Relaxed structures: GaSb/In0.5625Al0.4375P on In0.5625Ga0.4375As(110)

Each layer is strained to the substrate's lattice, and an alloy is one quasirandom cell.

Bulk In0.5625Al0.4375P, strained in its (110) plane (7 Al, 9 In and 16 P atoms), relaxed in r2SCAN+rVV10:
32
Lattice="8.3382 0 0 0 11.792 0 0 0 7.8846" pbc="T T T"
In 8.297 0.036 0.948
P 2.195 4.443 0.88
In 8.303 5.819 0.947
P 6.24 10.248 0.882
In 4.199 0.016 0.951
P 6.137 4.332 0.984
Al 4.2 5.817 0.953
P 2.086 10.366 0.988
P 4.288 1.473 3.05
P 8.223 1.616 2.956
In 2.135 2.943 2.97
Al 6.203 2.947 2.971
P 4.173 7.161 2.958
P 0.008 7.363 2.968
In 2.143 8.792 2.982
In 6.206 8.782 2.98
P 6.147 4.354 4.928
P 2.201 10.462 4.93
Al 4.201 0.039 4.964
In 8.304 0.034 4.963
P 2.188 4.465 5.034
Al 4.201 5.821 4.959
In 8.304 5.81 4.962
P 6.134 10.343 5.036
P 4.171 1.587 6.806
P 0.002 1.729 6.897
Al 2.135 2.974 6.884
Al 6.208 2.959 6.884
P 4.286 7.276 6.897
P 8.226 7.479 6.882
In 2.134 8.795 6.878
Al 6.208 8.804 6.88

A superlattice of the two layers (14 Al, 32 Ga, 18 In, 32 P and 32 Sb atoms), relaxed in r2SCAN:
128
Lattice="8.3382 0 0 0 11.792 0 0 0 33.4425" pbc="T T T"
Ga 4.191 0.184 0.998
Ga 8.311 0.196 1.006
Ga 4.193 6.023 0.971
Ga 8.309 6.035 1.017
Sb 6.249 4.429 1.059
Sb 2.085 4.481 1.06
Sb 6.248 10.369 1.051
Sb 2.084 10.457 1.171
Sb 4.175 7.452 3.213
Sb 4.173 1.569 3.25
Sb 8.334 1.558 3.271
Ga 2.081 3.11 3.297
Ga 6.256 3.104 3.321
Sb 8.332 7.445 3.254
Ga 2.082 8.989 3.334
Ga 6.256 9.006 3.292
Ga 0.002 0.139 5.481
Ga 4.167 0.142 5.46
Sb 2.085 4.513 5.508
Sb 6.252 4.522 5.52
Ga 0.002 6.047 5.475
Ga 4.167 6.052 5.452
Sb 2.087 10.395 5.539
Sb 6.252 10.401 5.509
Sb 0 1.566 7.688
Sb 4.169 1.56 7.675
Ga 2.088 3.096 7.718
Ga 6.25 3.097 7.728
Sb 4.17 7.445 7.692
Sb 0 7.456 7.688
Ga 2.089 8.98 7.745
Ga 6.25 8.983 7.72
Ga 4.171 0.143 9.882
Ga 8.337 0.143 9.892
Sb 2.085 4.505 9.935
Ga 4.172 6.036 9.916
Ga 8.336 6.033 9.887
Sb 2.086 10.406 9.944
Sb 6.252 10.402 9.928
Sb 6.254 4.498 9.953
Sb 0 1.546 12.107
Sb 4.171 1.555 12.09
Ga 2.084 3.083 12.149
Sb 4.171 7.46 12.131
Sb 8.337 7.462 12.082
Ga 6.256 3.085 12.181
Ga 2.085 8.991 12.16
Ga 6.254 8.996 12.151
Ga 0.002 0.138 14.314
Ga 4.168 0.133 14.281
Ga 0 6.036 14.267
Ga 4.17 6.049 14.345
Sb 2.089 4.508 14.358
Sb 6.251 4.507 14.402
Sb 2.09 10.379 14.394
Sb 6.25 10.387 14.387
Sb 0.003 1.602 16.488
Sb 4.17 1.558 16.47
Sb 0 7.435 16.469
Ga 2.11 3.126 16.612
Sb 4.175 7.348 16.632
Ga 6.232 8.947 16.612
Ga 2.111 8.951 16.629
Ga 6.232 3.118 16.668
P 2.187 4.375 18.617
P 2.089 10.222 18.608
P 6.249 10.179 18.613
P 6.147 4.289 18.742
In 8.316 5.719 18.668
In 4.189 11.669 18.687
In 8.317 11.673 18.675
Al 4.185 5.692 18.763
P 8.229 1.506 20.645
In 2.141 8.672 20.63
In 2.135 2.816 20.66
Al 6.206 2.825 20.668
P 4.17 7.063 20.715
P 0.005 7.266 20.677
In 6.203 8.663 20.672
P 4.285 1.362 20.76
P 6.147 4.237 22.625
P 2.199 10.352 22.584
P 2.187 4.348 22.726
Al 4.2 5.703 22.688
In 8.304 5.698 22.667
P 6.132 10.235 22.726
Al 4.198 11.72 22.67
In 8.303 11.718 22.659
P 4.169 1.472 24.516
In 2.132 8.69 24.546
P 0.001 1.613 24.6
Al 6.208 2.843 24.577
Al 2.132 2.861 24.579
P 4.286 7.17 24.604
P 8.226 7.367 24.591
Al 6.21 8.696 24.571
P 2.194 4.334 26.456
Al 4.199 5.704 26.532
P 6.241 10.138 26.459
In 8.299 11.718 26.544
P 6.137 4.222 26.553
In 8.303 5.713 26.551
P 2.085 10.25 26.554
In 4.198 11.696 26.551
In 2.135 2.835 28.543
Al 6.205 2.836 28.531
P 4.17 7.043 28.533
In 2.141 8.674 28.549
In 6.206 8.66 28.545
P 8.224 1.507 28.558
P 0.007 7.239 28.594
P 4.288 1.366 28.654
P 6.148 4.24 30.478
Al 4.198 5.7 30.53
P 2.197 10.36 30.486
P 2.189 4.343 30.619
In 8.306 5.689 30.609
P 6.141 10.24 30.587
Al 4.199 11.708 30.565
In 8.308 11.698 30.561
P 4.171 1.456 32.43
Al 2.122 2.807 32.426
Al 6.22 2.799 32.38
P 4.274 7.255 32.377
In 2.125 8.716 32.443
Al 6.214 8.698 32.404
P 0 1.578 32.514
P 8.234 7.387 32.52
